Relaxed structures: I41/amd HfSiO4(110) on P21/c ZrO2(110)

3 cells of HfSiO4(110) on 2 of ZrO2(110), with [1-11] along [001]; the film is strained by −2.2% and −4.6% in the plane and +3.9% along its normal. The learned potential PET-MAD placed the film on the substrate, for up to three pairs of terminations. DFT then relaxed up to 6 Å on each side of the interface, with the rest of the substrate held and the rest of the film rigid, and the same atoms of each slab alone.

The interface (24 Hf, 176 O, 24 Si and 40 Zr atoms), relaxed in r2SCAN+rVV10:
264
Lattice="5.3182 0 0 -1.6613 14.559 0 0 0 50.4" pbc="T T F"
O 2.781 4.173 6.519
O 1.95 11.453 6.519
O 0.261 4.269 6.574
O 3.083 7.166 6.649
O -0.569 11.549 6.574
O 2.252 14.445 6.649
O 1.305 0.494 6.855
Zr 1.434 2.585 6.892
O 0.474 7.774 6.855
Zr 0.604 9.865 6.892
Zr 1.537 5.926 7.019
Zr 0.707 13.206 7.019
O -0.242 2.266 8.014
O -1.073 9.546 8.014
Zr 4.104 4.085 8.146
Zr 3.273 11.365 8.146
Zr 4.939 0.221 8.3
Zr 4.108 7.501 8.3
O 2.435 2.708 8.543
O 1.604 9.987 8.543
O 0.057 5.817 8.61
O -0.774 13.097 8.61
O 2.694 5.721 8.725
O 1.864 13.001 8.725
O 3.739 0.65 10.073
O 2.908 7.93 10.073
O 1.086 0.74 10.154
O 4.097 3.644 10.244
O 0.255 8.019 10.154
O 3.266 10.924 10.244
Zr 1.443 6.253 10.385
Zr 0.613 13.533 10.385
Zr 2.371 2.401 10.588
Zr 1.54 9.68 10.588
O 1.438 4.216 10.828
O 0.607 11.496 10.828
O -0.305 5.966 11.557
O -1.136 13.246 11.557
Zr 4.959 0.512 11.866
Zr 4.128 7.791 11.866
Zr -0.304 3.964 12.058
Zr -1.135 11.244 12.058
O 2.354 6.591 12.165
O 1.523 13.871 12.165
O 0.927 2.185 12.273
O 3.587 2.24 12.326
O 0.097 9.465 12.273
O 2.756 9.519 12.326
O 3.727 4.419 13.719
O 2.897 11.699 13.719
O 1.068 4.474 13.773
O 0.238 11.753 13.773
O 4.96 0.068 13.881
O 4.129 7.347 13.881
Zr 2.3 2.695 13.987
Zr 1.469 9.974 13.987
Zr 2.355 6.147 14.18
Zr 1.524 13.427 14.18
O 2.301 0.693 14.489
O 1.47 7.972 14.489
O 0.525 2.43 15.195
O -0.305 9.709 15.195
Zr -0.359 4.255 15.504
Zr -1.19 11.535 15.504
Zr 0.526 0.428 15.697
Zr -0.304 7.708 15.697
O 3.184 3.055 15.803
O 2.354 10.335 15.803
O 0.927 5.928 15.911
O 0.097 13.208 15.911
O 3.587 5.983 15.964
O 2.756 13.263 15.964
O 1.899 0.938 17.411
O 4.558 0.883 17.358
O 1.068 8.217 17.411
O 3.727 8.162 17.358
O -0.358 3.811 17.519
O -1.189 11.09 17.519
Zr 2.3 6.438 17.626
Zr 1.469 13.717 17.626
Zr 3.185 2.611 17.818
Zr 2.355 9.89 17.818
O 2.301 4.436 18.127
O 1.47 11.716 18.127
O -0.327 13.441 18.823
O 0.572 6.182 18.883
Zr -0.329 8.06 19.049
Zr 0.424 0.684 19.18
Zr 0.512 4.155 19.316
O 3.282 6.726 19.37
Zr -0.251 11.471 19.402
O 0.97 9.646 19.514
O 2.327 14.093 19.49
O 1.746 2.422 19.594
O 4.382 2.385 19.592
O 3.61 9.764 19.593
O 4.469 4.458 20.908
O 1.296 11.93 20.853
O -0.437 7.777 21.022
O 0.492 0.171 21.192
O 3.873 11.911 21.192
Zr 3.026 2.852 21.314
O 1.842 4.783 21.27
Zr 3.39 6.275 21.303
Zr 2.371 10.219 21.255
Zr 2.366 13.556 21.566
O 2.296 7.897 21.841
O 3.202 0.915 21.884
O 1.194 2.503 22.339
O 0.516 9.949 22.349
Zr 0.535 7.979 22.742
Zr 0.3 4.282 22.826
O -0.487 6.184 22.837
Zr 1.397 0.501 22.95
O 3.199 10.278 23.024
O 0.818 13.27 23.076
Zr -0.598 11.525 23.179
O 3.763 3.579 23.311
O 3.6 13.503 23.491
O -0.73 8.241 24.429
O 1.227 4.502 24.523
O 2.58 1.77 24.731
O 0.14 1.044 24.775
O 1.948 7.785 24.772
O 0.799 10.687 24.856
O 3.537 11.674 25.108
Hf 2.882 3.873 25.246
O 3.684 5.704 25.191
Si 3.457 7.286 25.195
Si 1.363 1.524 25.737
Si 2.086 11.236 25.687
Hf 3.463 13.704 25.703
Hf 0.521 8.843 25.964
O 1.737 12.667 26.422
O 1.492 0.146 26.574
O 1.286 2.817 26.663
O 4.033 7.75 26.68
O 2.214 10.003 26.73
O 4.118 0.328 27.145
O 3.972 3.087 27.137
O 1.833 5.093 27.23
O -0.469 9.977 27.35
O 1.438 7.797 27.443
O -0.907 12.674 27.375
Si 3.991 1.693 28.013
Hf 0.86 13.739 28.13
Hf 0.329 3.949 28.173
Si 1.7 6.385 28.16
Hf 3.189 8.862 28.223
Si -0.644 11.327 28.192
O 2.719 1.251 28.912
O -0.056 1.972 28.977
O 0.407 5.958 29.016
O 0.683 11.724 28.996
O 2.94 6.817 29.081
O 3.47 10.864 29.132
O 1.579 3.57 29.731
O 4.122 4.387 29.672
O -0.711 8.418 29.693
O 1.809 9.285 29.72
O 2.29 13.325 29.658
O -0.481 14.133 29.727
Hf 1.372 1.572 30.568
Si 2.87 3.999 30.581
Hf 4.364 6.425 30.568
Si 0.544 8.852 30.581
Hf 2.038 11.278 30.568
Si 3.535 13.705 30.581
O 5.032 0.473 31.468
O 3.03 2.676 31.472
O 2.706 5.326 31.468
O 0.703 7.529 31.472
O 0.379 10.178 31.468
O 3.695 12.382 31.472
O 2.374 0.473 32.084
O 0.371 2.676 32.081
O 0.047 5.326 32.084
O 3.362 7.529 32.081
O 3.039 10.179 32.084
O 1.036 12.382 32.081
Hf 4.033 1.574 32.984
Si 0.21 4 32.972
Hf 1.707 6.427 32.984
Si 3.201 8.853 32.972
Hf -0.62 11.28 32.984
Si 0.875 13.706 32.972
O 4.28 3.566 33.875
O 1.46 4.433 33.873
O 1.953 8.419 33.875
O -0.866 9.286 33.873
O -0.373 13.272 33.875
O 2.126 14.139 33.873
O 0.126 1.139 34.497
O 2.624 2.006 34.499
O 3.118 5.992 34.497
O 0.298 6.859 34.499
O 0.791 10.845 34.497
O 3.29 11.712 34.499
Si 1.374 1.573 35.4
Hf 2.868 3.999 35.387
Si 4.366 6.426 35.4
Hf 0.542 8.852 35.387
Si 2.04 11.279 35.4
Hf 3.533 13.705 35.387
O 1.534 0.249 36.291
O 1.21 2.899 36.287
O 4.525 5.102 36.291
O 4.202 7.752 36.287
O 2.199 9.955 36.291
O 1.875 12.605 36.287
O 4.193 0.25 36.9
O 3.87 2.899 36.903
O 1.866 5.103 36.9
O 1.543 7.752 36.903
O -0.46 9.956 36.9
O -0.783 12.605 36.903
Si 4.032 1.574 37.791
Hf 0.211 4.001 37.803
Si 1.706 6.427 37.791
Hf 3.203 8.854 37.803
Si -0.621 11.28 37.791
Hf 0.876 13.707 37.803
O 2.771 1.16 38.685
O -0.024 1.987 38.684
O 0.444 6.013 38.685
O 2.968 6.84 38.684
O 3.436 10.866 38.685
O 0.641 11.693 38.684
O 1.603 3.578 39.33
O 4.138 4.423 39.331
O -0.723 8.431 39.33
O 1.812 9.275 39.331
O 2.268 13.284 39.33
O -0.515 14.129 39.331
Hf 1.372 1.573 40.233
Si 2.871 3.999 40.199
Hf 4.364 6.426 40.233
Si 0.544 8.852 40.199
Hf 2.037 11.279 40.233
Si 3.536 13.706 40.199
O 4.983 0.494 41.049
O 2.656 5.347 41.049
O 0.33 10.2 41.049
O 3.08 2.652 41.05
O 0.754 7.505 41.05
O 3.746 12.358 41.05
O 2.221 0.458 41.835
O 0.521 2.693 41.828
O -0.105 5.311 41.835
O 3.512 7.546 41.828
O 2.886 10.164 41.835
O 1.186 12.399 41.828
Hf 4.033 1.573 42.514
Hf 1.707 6.426 42.514
Hf -0.62 11.279 42.514
Si 0.209 4 42.809
Si 3.2 8.853 42.809
Si 0.874 13.706 42.809
O 4.326 3.251 43.612
O 1.415 4.745 43.608
O 2 8.104 43.612
O -0.912 9.598 43.608
O -0.327 12.957 43.612
O 2.08 14.451 43.608

The strained slab of I41/amd HfSiO4(110) alone (24 Hf, 96 O and 24 Si atoms), relaxed in r2SCAN+rVV10:
144
Lattice="5.3182 0 0 -1.6613 14.559 0 0 0 32" pbc="T T F"
O -0.096 1.095 6.59
O 2.337 2.56 6.595
O 2.896 5.948 6.59
O 0.01 7.413 6.595
O 0.569 10.801 6.59
O 3.002 12.266 6.595
Si 1.118 1.829 7.384
Si 4.11 6.682 7.384
Si 1.783 11.535 7.384
Hf 2.614 4.256 7.668
Hf 0.287 9.109 7.668
Hf 3.279 13.962 7.668
O 1.425 0.519 8.359
O 0.806 3.144 8.352
O 4.417 5.372 8.359
O 3.798 7.997 8.352
O 2.091 10.225 8.359
O 1.471 12.85 8.352
O 3.984 0.48 9.138
O 3.567 3.18 9.141
O 1.657 5.333 9.138
O 1.241 8.033 9.141
O -0.669 10.186 9.138
O -1.086 12.886 9.141
Si 3.777 1.829 9.987
Hf -0.045 4.256 9.96
Si 1.45 6.682 9.987
Hf 2.947 9.109 9.96
Si -0.876 11.535 9.987
Hf 0.62 13.962 9.96
O 2.51 1.409 10.859
O 5.046 2.248 10.855
O 0.184 6.262 10.859
O 2.72 7.101 10.855
O 3.175 11.115 10.859
O 0.394 11.954 10.855
O 1.352 3.841 11.503
O 3.879 4.669 11.506
O -0.974 8.694 11.503
O 1.552 9.522 11.506
O 2.017 13.547 11.503
O -0.774 14.375 11.506
Hf 1.117 1.829 12.383
Si 2.615 4.256 12.397
Hf 4.109 6.682 12.383
Si 0.288 9.109 12.397
Hf 1.782 11.535 12.383
Si 3.28 13.962 12.397
O 4.776 0.729 13.283
O 2.774 2.932 13.287
O 2.45 5.582 13.283
O 0.447 7.785 13.287
O 0.123 10.435 13.283
O 3.439 12.638 13.287
O 2.118 0.729 13.9
O 0.115 2.933 13.897
O -0.208 5.582 13.9
O 3.106 7.786 13.897
O 2.783 10.435 13.9
O 0.78 12.639 13.897
Hf 3.778 1.831 14.8
Si -0.046 4.257 14.787
Hf 1.451 6.684 14.8
Si 2.946 9.11 14.787
Hf -0.875 11.537 14.8
Si 0.619 13.963 14.787
O 4.024 3.822 15.69
O 1.205 4.69 15.688
O 1.698 8.675 15.69
O 4.196 9.543 15.688
O -0.629 13.528 15.69
O 1.87 14.396 15.688
O -0.13 1.395 16.312
O 2.369 2.263 16.315
O 2.862 6.248 16.312
O 0.042 7.116 16.315
O 0.536 11.101 16.312
O 3.034 11.969 16.315
Si 1.119 1.83 17.215
Hf 2.613 4.256 17.202
Si 4.11 6.683 17.215
Hf 0.286 9.108 17.202
Si 1.784 11.536 17.215
Hf 3.278 13.961 17.202
O 1.278 0.506 18.106
O 0.954 3.156 18.102
O 4.27 5.359 18.106
O 3.946 8.009 18.102
O 1.943 10.212 18.106
O 1.619 12.862 18.102
O 3.937 0.506 18.716
O 3.614 3.156 18.718
O 1.611 5.359 18.716
O 1.287 8.009 18.718
O -0.716 10.212 18.716
O -1.039 12.862 18.718
Si 3.776 1.831 19.606
Hf -0.044 4.258 19.619
Si 1.45 6.684 19.606
Hf 2.947 9.111 19.619
Si -0.877 11.537 19.606
Hf 0.621 13.963 19.619
O 2.515 1.417 20.5
O 5.039 2.244 20.5
O 0.189 6.27 20.5
O 2.712 7.097 20.5
O 3.18 11.123 20.5
O 0.386 11.95 20.5
O 1.347 3.834 21.145
O 3.882 4.679 21.147
O -0.979 8.687 21.145
O 1.556 9.532 21.147
O 2.013 13.54 21.145
O -0.771 14.385 21.147
Hf 1.117 1.83 22.049
Si 2.615 4.256 22.015
Hf 4.108 6.683 22.049
Si 0.289 9.109 22.015
Hf 1.782 11.536 22.049
Si 3.28 13.962 22.015
O 4.727 0.751 22.865
O 2.825 2.909 22.866
O 2.4 5.604 22.865
O 0.498 7.762 22.866
O 0.074 10.457 22.865
O 3.49 12.615 22.866
O 0.265 2.95 23.644
O 3.257 7.803 23.644
O 0.93 12.656 23.644
O 1.965 0.715 23.651
O -0.361 5.568 23.651
O 2.631 10.421 23.651
Hf 3.778 1.829 24.329
Hf 1.451 6.682 24.329
Hf -0.875 11.535 24.329
Si -0.047 4.257 24.625
Si 2.945 9.11 24.625
Si 0.618 13.963 24.625
O 3.486 0.149 25.423
O 4.071 3.508 25.427
O 1.159 5.002 25.423
O 1.744 8.361 25.427
O 4.151 9.855 25.423
O -0.582 13.214 25.427
